Relaxed structures from a DFT study of gaseous ZnCp; name: (cyclopentadienyl)zinc

They can include metastable forms and fragments. An ion may have rearranged or come apart. Learned potentials proposed many of the starting structures.

The neutral form of ZnCp (5 C, 5 H and 1 Zn atoms, doublet), relaxed in ωB97X-D3(BJ):
11
pbc="F F F"
Zn -1.734 0.299 -0.303
C 0.173 -0.876 -0.831
C -0.104 -1.086 0.545
C -0.004 0.164 1.209
C 0.335 1.148 0.243
C 0.443 0.505 -1.018
H 0.186 -1.636 -1.6
H -0.338 -2.034 1.008
H -0.15 0.336 2.266
H 0.494 2.199 0.435
H 0.698 0.981 -1.954

The cation of ZnCp (5 C, 5 H and 1 Zn atoms, charge +1, singlet), relaxed in ωB97X-D3(BJ):
11
pbc="F F F"
Zn 1.212 -0.701 0.81
C 0.603 0.148 -1.061
C -0.254 -0.954 -0.731
C -0.908 -0.652 0.509
C -0.455 0.637 0.947
C 0.479 1.132 -0.023
H 1.203 0.24 -1.954
H -0.412 -1.837 -1.333
H -1.645 -1.268 1.005
H -0.791 1.162 1.829
H 0.97 2.093 0.001

The anion of ZnCp (5 C, 5 H and 1 Zn atoms, charge -1, singlet), relaxed in ωB97X-D3(BJ):
11
pbc="F F F"
Zn -2.194 0.376 -0.385
C 0.234 -0.883 -0.816
C -0.044 -1.091 0.553
C 0.053 0.154 1.214
C 0.391 1.133 0.252
C 0.504 0.492 -1.003
H 0.225 -1.64 -1.591
H -0.305 -2.037 1.013
H -0.121 0.331 2.268
H 0.522 2.192 0.44
H 0.736 0.973 -1.945
